Relaxed crystal structures

Be4SiC3 (I-4m2), relaxed in r2SCAN:
{"group": "I-4m2", "cell": {"a": 3.041, "c": 13.196}, "sites": [["Si", "2a", 0, 0, 0], ["Be", "4e", 0, 0, 0.1762], ["Be", "4e", 0, 0, 0.3413], ["C", "4f", 0, 0.5, 0.0871], ["C", "2d", 0, 0.5, 0.75]]}

Be3SiB2 (Pn-3m), relaxed in r2SCAN:
{"group": "Pn-3m", "origin": 2, "cell": {"a": 4.675}, "sites": [["Si", "2a", 0.25, 0.25, 0.25], ["B", "4b", 0, 0, 0], ["Be", "6d", 0.25, 0.75, 0.75]]}

Be5SiB2C (I-4m2), relaxed in r2SCAN:
{"group": "I-4m2", "cell": {"a": 3.228, "c": 13.748}, "sites": [["Si", "2a", 0, 0, 0], ["Be", "2b", 0, 0, 0.5], ["Be", "4e", 0, 0, 0.1744], ["Be", "4e", 0, 0, 0.3318], ["B", "4f", 0, 0.5, 0.0853], ["C", "2d", 0, 0.5, 0.75]]}

Be13Si3B6C2 (I-43m), relaxed in r2SCAN:
{"group": "I-43m", "cell": {"a": 9.198}, "sites": [["Si", "12d", 0.25, 0.5, 0], ["B", "24g", 0.1259, 0.1259, 0.3734], ["C", "8c", 0.3799, 0.3799, 0.3799], ["Be", "2a", 0, 0, 0], ["Be", "6b", 0, 0.5, 0.5], ["Be", "12e", 0.2411, 0, 0], ["Be", "8c", 0.2524, 0.2524, 0.2524], ["Be", "24g", 0.2392, 0.2392, 0.997]]}

Be13Si3B6C2 (P1), relaxed in r2SCAN:
{"group": "P1", "cell": {"a": 4.607, "b": 4.607, "c": 9.186, "alpha": 90.05, "beta": 89.74, "gamma": 90}, "sites": [["Si", "1a", 0, 0.5, 0.244], ["Si", "1a", 0.5011, 0.499, 0.4988], ["Si", "1a", 0.4996, 0.0015, 0.7536], ["Be", "1a", 0.0027, 0.0051, -0.001], ["Be", "1a", 0.5008, 0.0077, 0.0084], ["Be", "1a", -0.0003, 0.5078, -0.0108], ["Be", "1a", 0.4988, 0.5052, -0.0013], ["Be", "1a", 0.001, 0.0003, 0.2463], ["Be", "1a", 0.5021, -0.0003, 0.2478], ["Be", "1a", 0.5012, 0.4974, 0.2389], ["Be", "1a", -0.0024, -0.0005, 0.4989], ["Be", "1a", 0.502, -0.0007, 0.4919], ["Be", "1a", -0.0019, 0.4995, 0.5058], ["Be", "1a", -0.0022, -0.0002, 0.7515], ["Be", "1a", -0.0028, 0.5015, 0.7499], ["Be", "1a", 0.4972, 0.5027, 0.7586], ["C", "1a", 0.2453, 0.2567, 0.1223], ["B", "1a", 0.7549, 0.7505, 0.1216], ["B", "1a", 0.2495, 0.744, 0.3715], ["B", "1a", 0.7523, 0.2526, 0.3709], ["B", "1a", 0.2525, 0.2481, 0.6262], ["B", "1a", 0.744, 0.7509, 0.6266], ["C", "1a", 0.2535, 0.7594, 0.8753], ["B", "1a", 0.7473, 0.2495, 0.876]]}

Be13Si3B6C2 (P-4m2), relaxed in r2SCAN:
{"group": "P-4m2", "cell": {"a": 3.25, "c": 18.42}, "sites": [["Si", "1a", 0, 0, 0], ["Be", "1b", 0.5, 0.5, 0], ["Be", "2e", 0, 0, 0.1308], ["Be", "2f", 0.5, 0.5, 0.1242], ["Be", "2e", 0, 0, 0.2553], ["Si", "2f", 0.5, 0.5, 0.2547], ["Be", "2e", 0, 0, 0.3811], ["Be", "2f", 0.5, 0.5, 0.3842], ["Be", "1d", 0, 0, 0.5], ["Be", "1c", 0.5, 0.5, 0.5], ["B", "2g", 0, 0.5, 0.0633], ["B", "2g", 0, 0.5, 0.8084], ["B", "2g", 0, 0.5, 0.3184], ["C", "2g", 0, 0.5, 0.5581]]}

Be3SiB2 (P42/nmc), relaxed in r2SCAN:
{"group": "P4_2/nmc", "origin": 1, "cell": {"a": 3.311, "c": 9.367}, "sites": [["Si", "2a", 0, 0, 0], ["Be", "2b", 0, 0, 0.5], ["Be", "4c", 0, 0, 0.257], ["B", "4d", 0, 0.5, 0.1238]]}
